Relaxed structures: I4/mmm In(101) on P63/mmc Cr2AlC(0001)

3 cells of In(101) on 4 of Cr2AlC(0001), with [13-1] along [11-20]; the film is strained by −1.4% and −2.0% in the plane and +2.9% along its normal. The learned potential PET-MAD placed the film on the substrate, for up to three pairs of terminations. DFT then relaxed up to 6 Å on each side of the interface, with the rest of the substrate held and the rest of the film rigid, and the same atoms of each slab alone.

The strained slab of I4/mmm In(101) alone (In15), relaxed in r2SCAN+rVV10:
15
Lattice="5.6485 0 0 -2.8242 4.8917 0 0 0 24" pbc="T T F"
In 1.496 0.358 6.359
In 4.32 1.988 6.361
In 1.495 3.619 6.36
In 3.371 0.332 9.178
In 0.547 1.962 9.178
In 3.371 3.593 9.177
In 5.268 0.387 11.985
In 2.444 2.018 11.985
In -0.38 3.648 11.985
In 1.515 0.361 14.713
In 4.339 1.992 14.713
In 1.515 3.622 14.713
In 3.41 0.354 17.469
In 0.586 1.984 17.469
In 3.41 3.615 17.469

The interface (Al8C8Cr16In15), relaxed in r2SCAN+rVV10:
47
Lattice="5.6485 0 0 -2.8242 4.8917 0 0 0 38.4" pbc="T T F"
Cr 0.002 1.631 7.194
Cr 2.827 1.631 7.194
Cr -1.41 4.077 7.194
Cr 1.414 4.077 7.194
C 0.002 0.001 8.205
C 2.826 0.001 8.205
C -1.411 2.447 8.205
C 1.414 2.447 8.205
Cr 1.416 0.817 9.299
Cr 4.24 0.817 9.299
Cr 0.004 3.262 9.299
Cr 2.828 3.262 9.299
Al 0 1.631 11.399
Al 2.824 1.631 11.399
Al -1.412 4.076 11.399
Al 1.412 4.076 11.399
Cr 1.415 0.814 13.477
Cr 4.237 0.813 13.476
Cr 0.002 3.261 13.476
Cr 2.827 3.26 13.476
C -1.41 2.445 14.542
C 1.414 2.444 14.54
C -2.822 4.89 14.54
C 0.003 4.891 14.541
Cr 0.002 1.628 15.603
Cr 2.828 1.628 15.616
Cr -1.407 4.076 15.615
Cr 1.417 4.073 15.613
Al 1.419 0.809 17.631
Al 4.224 0.803 17.631
Al 0.007 3.269 17.631
Al 2.823 3.265 17.618
In 0.042 1.578 20.13
In 0.044 4.845 20.163
In 2.894 3.207 20.403
In 2.031 1.393 22.986
In -0.76 3.036 22.977
In 2.014 4.686 23.045
In 3.998 1.512 25.803
In 1.173 3.142 25.803
In -1.651 4.773 25.803
In 0.244 1.486 28.531
In 3.069 3.116 28.531
In 0.244 4.747 28.531
In 2.14 1.478 31.287
In -0.685 3.109 31.287
In 2.14 4.74 31.287
